Relaxed surfaces of Ag5Pt4PdF2 (P-3m1)

Miller indices refer to the conventional cell with roughly a = 5.6 Å, c = 12.8 Å. A slab's termination, or an adsorbate's site, needn't be the most stable one. Unless it was free, the lattice is the bulk crystal's, which may come from another functional.

A (0001) slab with H added as an adsorbate (10 Ag, 4 F, 1 H, 2 Pd and 8 Pt atoms), relaxed in RPBE with the first 18 atoms held:
25
Lattice="5.7669 0 0 -2.8835 4.9943 0 0 0 27.5877" pbc="T T F"
F 2.883 4.981 6.191
F 0 4.304 6.272
Ag 1.474 0.823 7.738
Ag 4.293 0.823 7.738
Ag 2.883 3.276 7.739
Pd 0 3.217 8.002
Pt 0 1.66 10.159
Pt 2.883 1.665 10.17
Pt -1.446 4.164 10.159
Pt 1.446 4.164 10.159
Ag 0 0 12.544
Ag 2.883 0 12.544
Ag -1.442 2.497 12.544
Ag 1.442 2.497 12.544
Pt 1.438 0.83 14.929
Pt 4.329 0.83 14.929
Pt 0 3.33 14.918
Pt 2.883 3.334 14.929
Pd 2.962 1.633 17.178
Ag 0.037 1.65 17.327
Ag -1.381 4.165 17.321
Ag 1.483 4.164 17.323
F 2.148 2.375 19.09
H 3.206 3.199 19.636
F -1.801 3.827 19.764

A (0001) slab with OH added as an adsorbate (10 Ag, 4 F, 1 H, 1 O, 2 Pd and 8 Pt atoms), relaxed in RPBE with the first 18 atoms held:
26
Lattice="5.7669 0 0 -2.8835 4.9943 0 0 0 27.5877" pbc="T T F"
F 2.883 4.981 6.191
F 0 4.304 6.272
Ag 1.474 0.823 7.738
Ag 4.293 0.823 7.738
Ag 2.883 3.276 7.739
Pd 0 3.217 8.002
Pt 0 1.66 10.159
Pt 2.883 1.665 10.17
Pt -1.446 4.164 10.159
Pt 1.446 4.164 10.159
Ag 0 0 12.544
Ag 2.883 0 12.544
Ag -1.442 2.497 12.544
Ag 1.442 2.497 12.544
Pt 1.438 0.83 14.929
Pt 4.329 0.83 14.929
Pt 0 3.33 14.918
Pt 2.883 3.334 14.929
Pd 2.745 1.569 17.172
Ag 1.459 4.153 17.22
Ag -0.113 1.667 17.34
Ag -1.483 4.05 17.365
O 1.546 0.909 18.702
F 3.819 2.178 18.87
F 0.511 3.649 19.025
H 2.043 1.203 19.493

A (0001) slab with OH added as an adsorbate (10 Ag, 4 F, 1 H, 1 O, 2 Pd and 8 Pt atoms), relaxed in RPBE with the first 18 atoms held:
26
Lattice="5.7669 0 0 -2.8835 4.9943 0 0 0 27.5877" pbc="T T F"
F 1.531 2.395 6.304
F 4.236 2.395 6.304
Ag 0 1.557 7.836
Ag -1.428 4.149 7.775
Ag 1.428 4.149 7.775
Pd 2.883 1.587 7.926
Pt 1.438 0.83 10.159
Pt 4.329 0.83 10.159
Pt 0 3.33 10.17
Pt 2.883 3.334 10.159
Ag 0 0 12.544
Ag 2.883 0 12.544
Ag -1.442 2.497 12.544
Ag 1.442 2.497 12.544
Pt 0 1.66 14.929
Pt 2.883 1.665 14.918
Pt -1.446 4.164 14.929
Pt 1.446 4.164 14.929
Ag 2.883 3.181 17.222
Pd 0 3.255 17.172
Ag 1.406 0.779 17.36
Ag 4.361 0.779 17.36
F 0 4.78 18.821
O 0 2.187 18.863
F 2.883 4.403 18.947
H 0 2.924 19.515

A (0001) slab with OH added as an adsorbate (10 Ag, 4 F, 1 H, 1 O, 2 Pd and 8 Pt atoms), relaxed in RPBE with the first 18 atoms held:
26
Lattice="5.7669 0 0 -2.8835 4.9943 0 0 0 27.5877" pbc="T T F"
F 1.531 2.395 6.304
F 4.236 2.395 6.304
Ag 0 1.557 7.836
Ag -1.428 4.149 7.775
Ag 1.428 4.149 7.775
Pd 2.883 1.587 7.926
Pt 1.438 0.83 10.159
Pt 4.329 0.83 10.159
Pt 0 3.33 10.17
Pt 2.883 3.334 10.159
Ag 0 0 12.544
Ag 2.883 0 12.544
Ag -1.442 2.497 12.544
Ag 1.442 2.497 12.544
Pt 0 1.66 14.929
Pt 2.883 1.665 14.918
Pt -1.446 4.164 14.929
Pt 1.446 4.164 14.929
Ag 2.927 3.197 17.235
Pd 0.094 3.26 17.196
Ag 4.415 0.78 17.278
Ag 1.468 0.795 17.378
O -0.494 2.266 18.844
F 0.166 4.776 18.797
F 3.138 4.473 18.945
H -0.879 2.994 19.385

A (0001) slab (10 Ag, 4 F, 2 Pd and 8 Pt atoms), relaxed in RPBE with the first 18 atoms held:
24
Lattice="5.7669 0 0 -2.8835 4.9943 0 0 0 27.5877" pbc="T T F"
F 2.883 4.981 6.191
F 0 4.304 6.272
Ag 1.474 0.823 7.738
Ag 4.293 0.823 7.738
Ag 2.883 3.276 7.739
Pd 0 3.217 8.002
Pt 0 1.66 10.159
Pt 2.883 1.665 10.17
Pt -1.446 4.164 10.159
Pt 1.446 4.164 10.159
Ag 0 0 12.544
Ag 2.883 0 12.544
Ag -1.442 2.497 12.544
Ag 1.442 2.497 12.544
Pt 1.438 0.83 14.929
Pt 4.329 0.83 14.929
Pt 0 3.33 14.918
Pt 2.883 3.334 14.929
Pd 2.883 1.662 17.15
Ag -0.001 1.628 17.337
Ag -1.466 4.172 17.348
Ag 1.465 4.17 17.349
F -0.003 3.3 18.894
F 2.87 1.558 19.105
